Relaxed point defects in Ba3Lu2O6 (I4/mmm)

Each is one defect in a periodic cell, named by the atoms that it adds and removes. Nearby atoms may have rearranged, and its site needn't be the most stable one. Unless it was free, the lattice is the bulk crystal's, which may come from another functional.

N in place of one O atom (Ba15Lu10NO29, charge +1, atomic moments summing to 1.4 μB), loosely relaxed in r2SCAN:
55
Lattice="8.5913 -4.2956 0 -4.2956 -8.5913 0 -2.1478 -2.1478 -10.7214" pbc="T T T"
N 2.149 -12.886 -9.074
O 2.163 -8.568 -8.963
O -2.163 -4.314 -8.956
O 0.056 -10.765 -8.932
O 4.263 -10.759 -8.926
O -4.352 -10.711 -8.93
O -2.107 -8.614 -8.926
O -0.001 -6.441 -8.888
O 4.328 -6.424 -8.916
O 2.108 -4.273 -8.933
Lu 0.031 -8.6 -8.553
Lu 4.296 -8.593 -8.554
Lu -0.031 -4.284 -8.55
Lu -0.103 -12.888 -8.542
Lu -4.189 -8.587 -8.543
Ba -2.145 -10.742 -6.776
Ba 2.158 -10.689 -6.778
Ba 2.128 -6.469 -6.791
Ba 6.428 -6.491 -6.792
Ba -2.13 -6.413 -6.788
O -4.285 -8.595 -6.492
O 0.061 -8.608 -6.485
O 4.293 -8.6 -6.486
O -0.053 -4.273 -6.483
O 4.29 -4.277 -6.493
O -2.143 -10.743 -4.248
O 2.165 -10.743 -4.227
O -2.137 -6.444 -4.233
O 2.111 -6.432 -4.241
O 6.44 -6.426 -4.247
Ba -4.287 -8.582 -3.904
Ba 0.001 -8.59 -3.903
Ba 4.292 -8.597 -3.903
Ba -0.01 -4.301 -3.904
Ba 4.298 -4.282 -3.905
Lu 2.15 -10.735 -2.159
Lu -2.152 -6.442 -2.165
Lu 2.136 -6.433 -2.177
Lu 6.443 -6.439 -2.184
Lu 2.157 -2.147 -2.186
O 0.003 -10.733 -1.775
O -2.141 -8.594 -1.799
O 2.145 -8.582 -1.803
O -0.005 -6.44 -1.765
O 4.293 -6.447 -1.8
O -2.142 -4.287 -1.806
O 2.147 -4.29 -1.788
O 6.437 -4.297 -1.796
O 0.002 -2.143 -1.791
O 4.295 -10.73 -1.747
Ba 4.298 -8.519 -0.07
Ba -0.001 -0.063 -0.08
Ba 0.003 -8.585 -0.027
Ba 0.012 -4.29 -0.014
Ba 4.28 -4.303 -0.024

N in place of one O atom (Ba15Lu10NO29, charge +3, atomic moments summing to 1.5 μB), loosely relaxed in r2SCAN:
55
Lattice="8.5913 -4.2956 0 -4.2956 -8.5913 0 -2.1478 -2.1478 -10.7214" pbc="T T T"
Ba -2.15 -10.739 -10.718
Ba 2.146 -10.25 -10.712
N 2.155 -12.891 -10.041
O -4.406 -10.747 -8.969
O 0.102 -10.726 -8.961
O 0.007 -6.446 -9
O 4.135 -10.767 -8.911
O -2.174 -8.621 -8.878
O 4.445 -6.411 -8.939
O -2.16 -4.456 -8.872
O 2.154 -8.442 -8.819
O 2.177 -4.26 -8.846
Lu -0.041 -12.866 -8.623
Lu -4.245 -8.603 -8.634
Lu 0 -8.56 -8.502
Lu 4.297 -8.591 -8.499
Lu -0.012 -4.329 -8.522
Ba -2.132 -10.74 -6.827
Ba 6.443 -6.5 -6.773
Ba 2.136 -6.444 -6.798
Ba 2.179 -10.685 -6.687
Ba -2.159 -6.417 -6.731
O 0.26 -12.823 -6.599
O -4.55 -8.628 -6.612
O 4.331 -8.597 -6.463
O -0.035 -4.39 -6.475
O -0.04 -8.528 -6.447
O -2.126 -10.78 -4.286
O 6.416 -6.446 -4.267
O 2.193 -6.375 -4.246
O 2.385 -10.686 -4.108
O -2.421 -6.513 -4.116
Ba -4.322 -8.65 -4.039
Ba 4.292 -8.534 -3.955
Ba 4.314 -4.326 -3.986
Ba -0.012 -8.591 -3.906
Ba 0.014 -4.293 -3.922
Lu 2.159 -6.415 -2.199
Lu 6.446 -6.447 -2.232
Lu 2.152 -2.175 -2.231
Lu 2.103 -10.726 -2.082
Lu -2.112 -6.465 -2.091
O 0.032 -10.711 -1.853
O -0.034 -6.481 -1.893
O 4.311 -6.283 -1.851
O -0.003 -2.3 -1.899
O -2.249 -8.606 -1.752
O -2.304 -4.329 -1.79
O 2.146 -4.293 -1.755
O 6.615 -4.268 -1.826
O 2.259 -8.584 -1.74
O 4.291 -10.737 -0.613
Ba 0.002 -4.331 0
Ba 4.297 -4.263 -0.003
Ba 0.002 -0.49 -0.026

N in place of one O atom (Ba15Lu10NO29, charge +2, atomic moments summing to 0.7 μB), loosely relaxed in r2SCAN:
55
Lattice="8.5913 -4.2956 0 -4.2956 -8.5913 0 -2.1478 -2.1478 -10.7214" pbc="T T T"
Ba 2.131 -10.309 -10.695
N 2.169 -12.886 -10.185
O 0.008 -6.447 -9.027
O -4.368 -10.778 -8.915
O 0.058 -10.694 -8.908
O 4.143 -10.742 -8.874
O -2.208 -8.6 -8.907
O 4.43 -6.432 -8.923
O -2.153 -4.445 -8.855
O 2.139 -8.461 -8.778
O 2.211 -4.276 -8.845
Lu 0.032 -12.867 -8.679
Lu -4.312 -8.603 -8.692
Lu 4.295 -8.586 -8.48
Lu -0.023 -8.543 -8.487
Lu 0.001 -4.344 -8.516
Ba -2.136 -10.735 -6.858
Ba 6.45 -6.48 -6.777
Ba 2.156 -6.427 -6.803
Ba 2.181 -10.703 -6.679
Ba -2.193 -6.431 -6.722
O 0.348 -12.846 -6.631
O -4.591 -8.603 -6.636
O -0.004 -4.436 -6.466
O 4.334 -8.581 -6.439
O -0.124 -8.492 -6.43
O -2.058 -10.796 -4.291
O 6.416 -6.446 -4.259
O 2.182 -6.354 -4.245
O 2.408 -10.717 -4.084
O -2.489 -6.499 -4.081
Ba -4.331 -8.644 -4.038
Ba 4.343 -4.321 -3.984
Ba -0.018 -8.584 -3.871
Ba 4.285 -8.547 -3.92
Ba 0.001 -4.312 -3.907
Lu 2.145 -6.409 -2.195
Lu 6.448 -6.45 -2.218
Lu 2.176 -2.182 -2.23
Lu 2.174 -10.732 -2.035
Lu -2.19 -6.463 -2.039
O -0.059 -6.462 -1.875
O 0.014 -2.269 -1.917
O 0.058 -10.733 -1.812
O -2.194 -8.629 -1.762
O 4.301 -6.309 -1.845
O -2.262 -4.305 -1.774
O 6.577 -4.295 -1.818
O 2.206 -8.562 -1.749
O 2.144 -4.292 -1.741
O 4.287 -10.737 -0.878
Ba -0.005 -8.591 -0.004
Ba -0.004 -4.319 -0.001
Ba 4.304 -4.272 -0.002
Ba 0.019 -0.429 -0.017

N in place of one O atom (Ba15Lu10NO29, atomic moments summing to 0.7 μB), loosely relaxed in r2SCAN:
55
Lattice="8.5913 -4.2956 0 -4.2956 -8.5913 0 -2.1478 -2.1478 -10.7214" pbc="T T T"
N 2.152 -12.884 -9.082
O -2.111 -8.595 -8.961
O 2.122 -4.286 -8.986
O -4.315 -10.724 -8.876
O 0.03 -10.742 -8.889
O 4.288 -10.741 -8.938
O 2.161 -8.585 -8.945
O 0.006 -6.438 -8.934
O 4.315 -6.439 -8.889
O -2.149 -4.295 -8.926
Lu -0.057 -12.885 -8.546
Lu -4.229 -8.579 -8.538
Lu 0.023 -8.586 -8.549
Lu 4.299 -8.595 -8.536
Lu -0.006 -4.291 -8.544
Ba -2.135 -10.736 -6.808
Ba 2.162 -10.74 -6.801
Ba -2.123 -6.447 -6.804
Ba 2.143 -6.44 -6.805
Ba 6.444 -6.43 -6.813
O 0.001 -8.562 -6.485
O 4.3 -8.63 -6.468
O -4.27 -8.536 -6.466
O 0.043 -4.31 -6.479
O 4.252 -4.303 -6.473
O 6.466 -6.417 -4.253
O 2.064 -10.753 -4.244
O -2.13 -10.722 -4.248
O 2.115 -6.459 -4.243
O -2.049 -6.426 -4.246
Ba -4.289 -8.587 -3.898
Ba 0.003 -8.579 -3.915
Ba 4.299 -8.586 -3.891
Ba 0.008 -4.303 -3.906
Ba 4.298 -4.279 -3.907
Lu 2.139 -10.736 -2.18
Lu -2.127 -6.436 -2.183
Lu 2.149 -6.437 -2.181
Lu 6.452 -6.434 -2.19
Lu 2.156 -2.139 -2.184
O 4.303 -10.731 -1.934
O -0.003 -10.737 -1.769
O -2.139 -8.583 -1.785
O 2.151 -8.588 -1.79
O 0.015 -6.433 -1.756
O 4.302 -6.436 -1.826
O -2.14 -4.286 -1.806
O 2.157 -4.288 -1.805
O 6.45 -4.291 -1.775
O 0.008 -2.142 -1.803
Ba 0.007 -8.587 -0.007
Ba 4.303 -8.555 -0.044
Ba 0.012 -4.284 -0.004
Ba 4.298 -4.297 -0.005
Ba 0.007 -0.026 -0.037

One interstitial Li atom (Ba15LiLu10O30, charge +1), loosely relaxed in r2SCAN:
56
Lattice="8.5913 -4.2956 0 -4.2956 -8.5913 0 -2.1478 -2.1478 -10.7214" pbc="T T T"
Ba 2.178 -6.464 -10.719
Ba -2.14 -2.151 -10.672
O 4.29 -10.731 -9.159
O 2.143 -4.278 -9.108
O -0.02 -10.727 -8.998
O -2.15 -8.573 -8.986
O 0.022 -6.441 -8.969
O 2.159 -8.596 -8.868
O -2.131 -4.304 -8.857
O 2.132 -12.886 -8.761
O -4.287 -10.69 -8.712
O 4.297 -6.478 -8.658
Lu -0.037 -12.878 -8.558
Lu 0.001 -8.586 -8.582
Lu 0.029 -4.286 -8.563
Lu 4.301 -8.682 -8.464
Lu -4.287 -8.493 -8.494
Ba 1.961 -10.74 -6.851
Ba 6.461 -6.43 -6.882
Ba -2.123 -10.724 -6.8
Ba -1.948 -6.442 -6.85
Ba 2.115 -6.427 -6.821
O -0.034 -8.607 -6.498
O 0.115 -4.444 -6.498
O 4.131 -4.097 -6.5
O 4.327 -9.053 -6.417
O -4.255 -8.173 -6.438
Li 4.312 -10.763 -5.359
O 2.599 -10.765 -4.288
O -2.572 -6.516 -4.287
O -2.325 -10.77 -4.219
O 2.322 -6.376 -4.245
O 6.429 -6.361 -4.238
Ba -4.295 -8.782 -3.871
Ba -0.014 -8.592 -3.86
Ba 4.309 -8.411 -3.868
Ba 0.014 -4.255 -3.898
Ba 4.283 -4.32 -3.917
Lu 2.245 -10.747 -2.232
Lu -2.239 -6.445 -2.234
Lu 2.146 -6.427 -2.188
Lu 6.445 -6.43 -2.153
Lu 2.162 -2.162 -2.158
O 0.049 -10.735 -2.072
O -0.038 -6.44 -2.041
O 2.131 -8.587 -1.879
O -2.165 -4.296 -1.937
O -2.147 -8.602 -1.758
O 4.301 -6.428 -1.75
O 2.172 -4.295 -1.767
O 6.48 -4.283 -1.724
O 0 -2.155 -1.734
O 4.301 -10.747 -1.543
Ba 0.002 -8.555 -0.014
Ba 4.276 -8.581 -0.007
Ba -0.008 -4.297 -0.034

One interstitial Li atom (Ba15LiLu10O30, charge -1), loosely relaxed in r2SCAN:
56
Lattice="8.5913 -4.2956 0 -4.2956 -8.5913 0 -2.1478 -2.1478 -10.7214" pbc="T T T"
Ba -2.193 -10.676 -10.719
Ba 1.834 -10.709 -10.713
Ba -1.838 -6.422 -10.713
O 4.297 -10.715 -8.969
O 2.144 -4.272 -8.977
O 2.105 -12.845 -8.883
O -4.308 -10.711 -8.863
O 2.134 -8.606 -8.853
O -2.145 -8.533 -8.866
O 0.052 -6.415 -8.86
O 4.295 -6.425 -8.874
O -2.112 -4.294 -8.867
O -0.056 -10.715 -8.835
Lu -4.313 -8.563 -8.603
Lu 4.303 -8.571 -8.599
Lu -0.036 -12.876 -8.525
Lu -0.008 -8.561 -8.505
Lu 0.027 -4.259 -8.517
Ba -2.151 -10.7 -6.81
Ba 2.176 -10.718 -6.828
Ba -2.186 -6.421 -6.804
Ba 2.143 -6.427 -6.818
Ba 6.438 -6.418 -6.818
O 4.326 -8.658 -6.502
O -4.321 -8.481 -6.507
O 4.228 -4.33 -6.459
O -0.02 -8.549 -6.442
O 0.088 -4.237 -6.45
O 2.081 -10.752 -4.269
O -2.13 -10.611 -4.261
O 2.151 -6.477 -4.28
O -2.186 -6.423 -4.222
O 6.449 -6.445 -4.238
Ba -4.303 -8.556 -3.925
Ba 4.316 -8.574 -3.91
Ba -0.02 -8.545 -3.908
Ba -0.032 -4.268 -3.884
Ba 4.299 -4.281 -3.905
Lu 2.112 -10.723 -2.202
Lu 2.14 -6.425 -2.216
Lu 2.165 -2.1 -2.196
Lu -2.168 -6.429 -2.127
Lu 6.448 -6.406 -2.139
O 2.086 -8.57 -1.854
O 0 -6.377 -1.859
O 4.279 -6.449 -1.863
O 2.184 -4.266 -1.915
O -0.011 -10.717 -1.768
O 4.251 -10.69 -1.844
O -2.165 -8.564 -1.795
O -2.161 -4.269 -1.841
O 6.441 -4.267 -1.833
O 0.023 -2.145 -1.841
Ba 4.288 -12.866 0.001
Li 6.441 -8.556 -0.047
Ba 4.327 -4.312 -0.004

One interstitial Li atom (Ba15LiLu10O30, atomic moments summing to 0.4 μB), loosely relaxed in r2SCAN:
56
Lattice="8.5913 -4.2956 0 -4.2956 -8.5913 0 -2.1478 -2.1478 -10.7214" pbc="T T T"
Ba 2.137 -15.013 -10.72
Ba -2.214 -10.683 -10.718
Ba 1.829 -10.72 -10.71
Ba -1.836 -6.411 -10.713
O 4.294 -10.715 -9.003
O 2.143 -4.272 -8.981
O 2.109 -12.839 -8.906
O -4.31 -10.714 -8.876
O -0.064 -10.713 -8.872
O 2.129 -8.611 -8.894
O -2.14 -8.525 -8.908
O 0.059 -6.42 -8.901
O 4.297 -6.423 -8.893
O -2.115 -4.299 -8.899
Lu -4.309 -8.566 -8.601
Lu 4.301 -8.568 -8.601
Lu -0.034 -12.876 -8.52
Lu -0.008 -8.563 -8.495
Lu 0.024 -4.262 -8.514
Ba -2.156 -10.702 -6.81
Ba 2.175 -10.718 -6.823
Ba -2.184 -6.418 -6.797
Ba 2.148 -6.429 -6.815
Ba 6.437 -6.421 -6.812
O 4.322 -8.649 -6.516
O -4.316 -8.484 -6.518
O 0.066 -4.252 -6.454
O 4.232 -4.318 -6.463
O -0.016 -8.548 -6.446
O 2.09 -10.743 -4.261
O -2.138 -10.633 -4.257
O 2.154 -6.469 -4.271
O -2.177 -6.42 -4.214
O 6.444 -6.434 -4.231
Ba -4.299 -8.556 -3.934
Ba -0.019 -8.554 -3.906
Ba 4.312 -8.571 -3.919
Ba -0.035 -4.264 -3.885
Ba 4.298 -4.28 -3.909
Lu 2.115 -10.722 -2.203
Lu 2.143 -6.427 -2.221
Lu 2.16 -2.104 -2.2
Lu -2.165 -6.433 -2.132
Lu 6.445 -6.403 -2.145
O 2.193 -4.272 -1.866
O -0.011 -10.717 -1.761
O 4.257 -10.684 -1.815
O -2.168 -8.568 -1.783
O 2.079 -8.567 -1.812
O 4.278 -6.455 -1.816
O 0.005 -6.374 -1.818
O -2.159 -4.27 -1.824
O 6.446 -4.265 -1.818
O 0.019 -2.149 -1.809
Li 6.44 -8.55 -0.055
Ba 4.351 -4.307 -0.002

One interstitial Na atom (Ba15Lu10NaO30, charge -1), loosely relaxed in r2SCAN:
56
Lattice="8.5913 -4.2956 0 -4.2956 -8.5913 0 -2.1478 -2.1478 -10.7214" pbc="T T T"
Ba 1.818 -11.059 -10.679
Ba -2.156 -10.767 -10.719
O 4.276 -10.685 -9.122
O 2.214 -8.655 -9.063
O -2.102 -8.567 -8.891
O 0.034 -6.443 -8.9
O 2.124 -4.297 -8.9
O 2.133 -12.914 -8.8
O -0.031 -10.765 -8.81
O -4.283 -10.704 -8.796
O -2.181 -4.304 -8.781
O 4.272 -6.509 -8.699
Lu 0.063 -8.595 -8.585
Lu -4.255 -8.516 -8.615
Lu -0.003 -4.296 -8.556
Lu -0.062 -12.936 -8.523
Lu 4.294 -8.621 -8.336
Ba 6.52 -6.381 -6.925
Ba 2.113 -10.788 -6.77
Ba -2.133 -10.721 -6.839
Ba -2.066 -6.492 -6.783
Ba 2.088 -6.42 -6.764
O 0.093 -8.526 -6.496
O -4.22 -8.388 -6.54
O 0.101 -4.376 -6.476
O 4.154 -4.246 -6.45
O 4.162 -8.851 -6.327
O 6.611 -6.306 -4.442
O 2.084 -10.853 -4.244
O -2.186 -10.683 -4.246
O -2.06 -6.471 -4.212
O 2.139 -6.386 -4.202
Ba -4.216 -8.512 -3.974
Ba 0.008 -8.579 -3.886
Ba 0.063 -4.336 -3.913
Ba 4.242 -4.241 -3.92
Ba 4.27 -8.64 -3.811
Lu 6.52 -6.385 -2.435
Lu 2.102 -10.81 -2.168
Lu 2.122 -2.107 -2.159
Lu -2.112 -6.404 -2.13
Lu 2.202 -6.444 -2.122
O 4.292 -10.755 -1.907
O -0.031 -10.728 -1.872
O 2.137 -8.623 -1.934
O 2.177 -4.278 -1.866
O -2.133 -4.222 -1.869
O -2.152 -8.555 -1.812
O 4.386 -6.476 -1.839
O 0.039 -6.431 -1.801
O 6.446 -4.348 -1.809
O -0.027 -2.134 -1.786
Na 5.858 -7.093 -0.089
Ba 4.283 -12.88 -0.002
Ba 0.108 -4.314 -0.006
Ba 4.295 -4.217 -0.001

One interstitial Na atom (Ba15Lu10NaO30, atomic moments summing to 0.4 μB), loosely relaxed in r2SCAN:
56
Lattice="8.5913 -4.2956 0 -4.2956 -8.5913 0 -2.1478 -2.1478 -10.7214" pbc="T T T"
Ba 1.828 -11.069 -10.671
Ba -2.138 -10.775 -10.714
O 4.268 -10.711 -9.162
O 2.202 -8.651 -9.098
O 0.027 -6.433 -8.954
O -4.294 -10.712 -8.852
O -2.096 -8.566 -8.926
O 2.102 -4.295 -8.918
O 2.149 -12.923 -8.799
O -0.034 -10.74 -8.829
O -2.193 -4.315 -8.826
O 4.262 -6.521 -8.708
Lu 0.067 -8.581 -8.567
Lu -4.249 -8.531 -8.592
Lu -0.063 -12.93 -8.55
Lu -0.017 -4.293 -8.54
Lu 4.284 -8.641 -8.351
Ba 6.495 -6.383 -6.927
Ba 2.109 -10.802 -6.761
Ba -2.124 -10.738 -6.835
Ba -2.078 -6.49 -6.763
Ba 2.11 -6.396 -6.764
O 0.099 -8.515 -6.498
O -4.201 -8.402 -6.537
O 0.071 -4.373 -6.483
O 4.162 -4.23 -6.461
O 4.178 -8.853 -6.341
O 6.627 -6.295 -4.443
O 2.087 -10.835 -4.222
O -2.193 -10.667 -4.242
O -2.026 -6.504 -4.2
O 2.129 -6.374 -4.203
Ba -4.24 -8.503 -3.974
Ba 0.037 -8.583 -3.889
Ba 0.069 -4.337 -3.929
Ba 4.259 -4.229 -3.925
Ba 4.249 -8.666 -3.812
Lu 6.519 -6.395 -2.439
Lu 2.114 -2.103 -2.176
Lu 2.108 -10.798 -2.129
Lu -2.095 -6.423 -2.138
Lu 2.207 -6.426 -2.145
O 4.317 -10.761 -1.891
O -0.045 -10.724 -1.858
O 2.139 -8.596 -1.902
O -2.133 -4.239 -1.868
O 4.383 -6.475 -1.845
O 6.443 -4.359 -1.804
O 2.173 -4.265 -1.817
O -2.15 -8.566 -1.726
O 0.051 -6.426 -1.734
O -0.03 -2.142 -1.747
Na 5.849 -7.076 -0.106
Ba 0.09 -4.306 -0.004
Ba 8.544 -4.29 -0.002
Ba 4.318 -4.21 -0.005

One interstitial Na atom (Ba30Lu20NaO60, charge +1), relaxed in r2SCAN:
111
Lattice="-6.4435 -2.1478 -10.7214 -4.2956 -12.8869 0 -12.8869 4.2956 0" pbc="T T T"
Ba -10.72 -2.153 -10.702
Ba -6.442 -2.151 -10.709
O -19.338 -8.57 -8.976
O -15.053 -8.592 -8.953
O -17.185 -6.442 -8.962
O -12.907 -6.444 -8.971
O -8.596 -6.438 -8.981
O -15.036 -4.291 -8.996
O -15.019 0.024 -8.979
O -10.739 -12.874 -8.938
O -21.471 -10.716 -8.94
O -17.182 -10.729 -8.946
O -12.891 -10.742 -8.933
O -8.594 -10.703 -8.885
O -10.75 -8.572 -8.9
O -19.324 -4.274 -8.925
O -10.746 -4.31 -8.902
O -6.431 -4.302 -8.9
O -17.162 -2.136 -8.936
O -12.887 -2.138 -8.923
O -10.734 -0.002 -8.932
O -8.586 -2.167 -8.847
Lu -21.478 -8.568 -8.559
Lu -17.197 -8.585 -8.573
Lu -12.92 -8.607 -8.582
Lu -17.161 -4.308 -8.595
Lu -12.912 -4.277 -8.59
Lu -17.148 0.036 -8.586
Lu -12.883 0.014 -8.567
Lu -12.885 -12.89 -8.543
Lu -8.591 -8.549 -8.502
Lu -8.589 -4.329 -8.493
Ba -10.995 -6.439 -6.937
Ba -6.181 -6.436 -6.939
Ba -15.049 -10.736 -6.824
Ba -10.751 -10.744 -6.826
Ba -19.321 -6.437 -6.823
Ba -15.063 -6.446 -6.823
Ba -15.011 -2.138 -6.829
Ba -10.758 -2.136 -6.828
Ba -6.422 -2.132 -6.823
Ba -15.031 2.167 -6.825
O -8.587 -12.884 -6.492
O -17.214 -8.57 -6.503
O -12.93 -8.532 -6.511
O -17.16 -4.274 -6.522
O -12.926 -4.331 -6.517
O -17.14 -0.012 -6.514
O -12.886 0.01 -6.498
O -8.58 0.035 -6.48
O -8.575 -8.482 -6.426
O -8.581 -4.406 -6.419
Na -8.581 -6.443 -5.379
O -6.55 -6.46 -4.324
O -10.607 -6.444 -4.327
O -15.019 -2.161 -4.252
O -10.712 -10.766 -4.221
O -6.458 -10.771 -4.217
O -15.035 -10.711 -4.246
O -15.093 -6.428 -4.248
O -10.724 -2.104 -4.231
O -6.453 -2.099 -4.221
O -15.054 2.159 -4.241
Ba -8.585 -12.901 -3.911
Ba -17.182 -8.583 -3.918
Ba -12.894 -8.599 -3.911
Ba -17.18 -4.314 -3.92
Ba -12.901 -4.27 -3.913
Ba -4.29 -4.269 -3.915
Ba -12.897 0.016 -3.919
Ba -8.597 0.037 -3.91
Ba -8.586 -8.842 -3.806
Ba -8.595 -4.032 -3.809
Lu -10.702 -6.435 -2.253
Lu -15.034 -6.436 -2.184
Lu -6.481 -6.442 -2.249
Lu -15.05 -2.144 -2.187
Lu -10.767 -2.107 -2.16
Lu -2.146 -2.141 -2.172
Lu -10.748 2.167 -2.178
Lu -10.754 -10.755 -2.149
Lu -6.417 -10.762 -2.144
Lu -6.426 -2.115 -2.149
O -12.865 -6.43 -1.902
O -4.323 -6.438 -1.861
O -6.459 -4.284 -1.853
O -8.586 -10.754 -1.79
O -12.894 -10.725 -1.811
O -15.031 -8.577 -1.787
O -10.724 -8.588 -1.834
O -6.455 -8.595 -1.825
O -17.175 -6.437 -1.768
O -8.591 -6.441 -1.771
O -15.039 -4.29 -1.782
O -10.733 -4.277 -1.847
O -12.902 -2.135 -1.797
O -8.597 -2.118 -1.81
O -4.291 -2.144 -1.777
O -15.047 0.003 -1.816
O -10.752 0.026 -1.782
O -2.141 -0.005 -1.751
O -12.891 2.157 -1.797
O -6.438 0.009 -1.736
Ba -12.873 -8.561 -0.028
Ba -8.594 -8.586 -0.002
Ba -4.299 -8.568 -0.007
Ba -12.893 -4.282 -0.017
Ba -8.598 -4.306 -0.017
Ba -4.299 -4.305 -0.03
Ba -12.905 0.016 -0.018
Ba -8.599 0.02 -0.011

One interstitial Cu atom (Ba15CuLu10O30, charge +1), relaxed in r2SCAN:
56
Lattice="8.5913 -4.2956 0 -4.2956 -8.5913 0 -2.1478 -2.1478 -10.7214" pbc="T T T"
Ba -6.433 -10.739 -10.71
O 4.302 -10.739 -9.252
O 2.145 -4.3 -9.078
O -0.044 -10.753 -8.979
O 2.167 -8.644 -8.967
O 0.054 -6.433 -8.986
O 2.126 -12.891 -8.913
O -2.151 -8.552 -8.885
O -2.124 -4.284 -8.891
O -4.293 -10.661 -8.702
Lu 0.013 -8.595 -8.657
O 4.297 -6.518 -8.737
Lu -0.052 -12.93 -8.618
Lu 0.044 -4.253 -8.602
Lu 4.302 -8.709 -8.533
Lu -4.292 -8.466 -8.527
Ba 6.446 -6.442 -6.881
Ba 1.63 -10.777 -6.778
Ba -2.18 -10.736 -6.836
Ba -1.613 -6.453 -6.779
Ba 2.188 -6.453 -6.839
O 0.04 -8.597 -6.57
O 0.162 -4.388 -6.532
O 4.133 -4.224 -6.546
O 4.325 -8.864 -6.414
O -4.332 -8.245 -6.424
Cu 4.304 -10.7 -6.265
O 2.155 -6.508 -4.256
O 6.464 -6.336 -4.263
O 1.912 -10.825 -4.234
O -2.184 -10.614 -4.247
O -1.898 -6.522 -4.238
Ba 0.004 -8.602 -3.903
Ba 0.023 -4.285 -3.901
Ba 4.276 -4.308 -3.914
Ba -4.292 -8.621 -3.834
Ba 4.292 -8.555 -3.797
Lu 2.106 -10.761 -2.183
Lu 2.141 -6.451 -2.191
Lu -2.108 -6.446 -2.189
Lu 6.453 -6.431 -2.187
Lu 2.154 -2.126 -2.178
O 4.297 -10.74 -1.961
O -2.14 -4.289 -1.936
O 2.165 -4.289 -1.905
O -0.019 -10.737 -1.75
O 2.133 -8.607 -1.828
O 4.296 -6.453 -1.823
O 0.005 -2.137 -1.769
O -2.165 -8.58 -1.69
O 0.022 -6.429 -1.727
O 6.468 -4.295 -1.684
Ba -0.012 -8.565 -0.016
Ba 4.281 -8.613 -0.041
Ba 0.032 -4.28 -0.034
Ba 4.299 -4.325 -0.032

One interstitial Cu atom (Ba15CuLu10O30, charge +3), relaxed in r2SCAN:
56
Lattice="8.5913 -4.2956 0 -4.2956 -8.5913 0 -2.1478 -2.1478 -10.7214" pbc="T T T"
O 2.146 -12.586 -9.052
O 4.024 -10.731 -9.089
O 2.17 -8.857 -9.063
O 0.299 -10.719 -9.044
O -2.172 -4.372 -8.975
O -4.421 -10.672 -8.901
Cu 2.161 -10.717 -8.934
O -2.138 -8.575 -8.763
O 0.105 -6.448 -8.833
O 4.289 -6.428 -8.781
O 2.164 -4.141 -8.815
Lu 4.342 -8.558 -8.551
Lu -0.007 -4.256 -8.572
Lu -0.041 -12.888 -8.523
Lu -4.267 -8.593 -8.513
Lu -0.004 -8.56 -8.514
Ba -2.094 -6.391 -6.788
Ba 2.072 -6.387 -6.778
Ba 6.506 -6.401 -6.773
Ba -2.143 -10.767 -6.711
O 4.323 -8.782 -6.513
O 0.215 -8.66 -6.491
O -4.453 -8.533 -6.473
O -0.059 -4.219 -6.515
O 4.332 -4.144 -6.49
Ba 2.179 -10.778 -6.269
O -1.978 -6.586 -4.31
O 6.442 -6.356 -4.256
O 2.064 -6.345 -4.266
O -2.19 -10.73 -4.159
O 1.596 -10.865 -4.045
Ba 4.359 -8.443 -4.046
Ba -4.222 -8.662 -3.879
Ba -0.042 -8.596 -3.913
Ba 0.001 -4.263 -3.93
Ba 4.184 -4.325 -3.903
Lu -2.122 -6.478 -2.274
Lu 2.068 -6.409 -2.21
Lu 6.465 -6.379 -2.199
Lu 2.022 -10.786 -2.083
O 4.252 -10.764 -2.146
Lu 2.14 -2.15 -2.084
O -2.121 -4.283 -2.025
O 2.043 -8.584 -1.92
O 4.27 -6.407 -1.937
O -2.165 -8.579 -1.722
O -0.035 -6.423 -1.71
O 2.104 -4.299 -1.697
O -0.008 -2.119 -1.716
O 6.424 -4.3 -1.627
O -0.065 -10.758 -1.48
Ba 4.285 -8.637 -0.754
Ba -0.018 -4.292 -0.066
Ba 4.289 -12.883 -0.041
Ba -0.04 -8.547 -0.02
Ba 4.265 -4.323 -0.012

One interstitial Cu atom (Ba15CuLu10O30, charge -1), loosely relaxed in r2SCAN:
56
Lattice="8.5913 -4.2956 0 -4.2956 -8.5913 0 -2.1478 -2.1478 -10.7214" pbc="T T T"
Ba 1.977 -10.794 -10.694
O 2.121 -12.891 -8.981
O -4.314 -10.761 -8.987
O -2.173 -8.565 -9.011
O 0.046 -6.448 -8.97
O 2.185 -4.328 -9.04
O 4.267 -10.753 -8.854
O -0.026 -10.703 -8.915
O 4.302 -6.412 -8.673
O -2.1 -4.313 -8.659
Lu -4.307 -8.6 -8.608
O 2.103 -8.58 -8.588
Lu -0.017 -12.856 -8.516
Lu -0.043 -8.573 -8.489
Lu 0.054 -4.302 -8.549
Lu 4.294 -8.546 -8.397
Ba 6.52 -6.415 -6.895
Ba -2.143 -10.72 -6.778
Ba 2.184 -10.714 -6.802
Ba -2.224 -6.45 -6.785
Ba 2.12 -6.379 -6.801
O -4.293 -8.637 -6.535
O -0.253 -8.56 -6.451
O 0.25 -4.264 -6.496
O 4.212 -4.18 -6.464
O 4.317 -8.871 -6.328
O 6.609 -6.531 -4.426
O 1.878 -6.486 -4.278
O -1.987 -10.704 -4.225
O 2.071 -10.62 -4.246
O -2.191 -6.541 -4.184
Ba -4.253 -8.594 -3.928
Ba -0.038 -8.556 -3.931
Ba 4.299 -8.615 -3.856
Ba -0.047 -4.278 -3.919
Ba 4.285 -4.195 -3.918
Lu 6.439 -6.385 -2.349
Lu 2.128 -10.7 -2.194
Lu 2.104 -6.431 -2.24
O 4.256 -6.388 -2.179
Lu 2.188 -2.147 -2.167
Lu -2.173 -6.456 -2.119
O 6.467 -4.251 -2.038
O 0.043 -2.139 -2.031
O -2.179 -4.292 -1.922
O 2.134 -8.55 -1.757
O 2.17 -4.3 -1.79
O 0.028 -10.772 -1.7
O 4.263 -10.738 -1.722
O -2.173 -8.609 -1.729
O -0.032 -6.416 -1.728
Ba -0.017 -8.596 0
Cu 6.423 -7.207 -0.02
Ba 4.403 -4.419 -0.002
Ba 8.479 -4.425 -0.01
Ba 0.154 -4.332 -0.002
